Crystal record: FrNbF6 (R-3)

The starting structure is a guess, made by putting other elements into another crystal's structure, with its cell estimated from like compounds, by learned potentials and a fit to DFT's volumes.

How was it computed?
Our DFT code relaxed the cell in PBEsol, with our DFT code's soft PAW datasets, plane waves to 480 eV, Gaussian smearing of 0.02 eV. That geometry also served for the hybrid HSE06 (VASP). A copy was also relaxed with the machine-learned potential PET-MAD-S 1.6.

Computing times, on virtual CPUs of a shared AMD EPYC server
Method | k-points | One run
PBEsol (our DFT code) | 5×5×5 | 22 s on 1 CPU
TM (VASP) | 5×5×5 | not given
r2SCAN (VASP) | 5×5×5 | not given
HSEsol (VASP) | 3×3×3 | not given
HSE06 (VASP) | 3×3×3 | not given
PET-MAD-S 1.6 | n/a | under 1 s on 1 CPU
One run is the wall time to compute the 8-atom cell from scratch, at fixed geometry with those k-points, plus any analysis of its bands, orbitals and charges, which differs between methods.

Where are the atoms?
data_FrNbF6
_symmetry_space_group_name_H-M 'R-3'
_symmetry_Int_Tables_number 148
_cell_length_a 8.123
_cell_length_b 8.123
_cell_length_c 8.303
_cell_angle_alpha 90
_cell_angle_beta 90
_cell_angle_gamma 120
loop_
_atom_site_label
_atom_site_fract_x
_atom_site_fract_y
_atom_site_fract_z
F1 0.2157 0.1417 0.3654
Nb1 0 0 0.5
Fr1 0 0 0

Nb has 6 F at 1.90 Å.

What does the calculation predict?
Property | Method and value
Band gap (eV) | PBEsol gives 5.64, HSE06 gives 7.57
Formation energy (eV/atom) | PBEsol gives −3.170, PET-MAD-S 1.6 gives −3.409
Volume per atom (Å³) | PBEsol gives 19.77, PET-MAD-S 1.6 gives 19.15
Bulk modulus (GPa) | PBEsol gives 6, PET-MAD-S 1.6 gives 16
Shear modulus (GPa) | PBEsol gives 5, PET-MAD-S 1.6 gives 8
Debye temperature from elasticity (K) | PBEsol gives 131, PET-MAD-S 1.6 gives 164

In PBEsol the gap is indirect; the valence edge is mainly F p; the conduction edge is mainly Nb d and F p.

What is known of its stability?
At 0 K, PBEsol finds no imaginary vibration at the zone centre.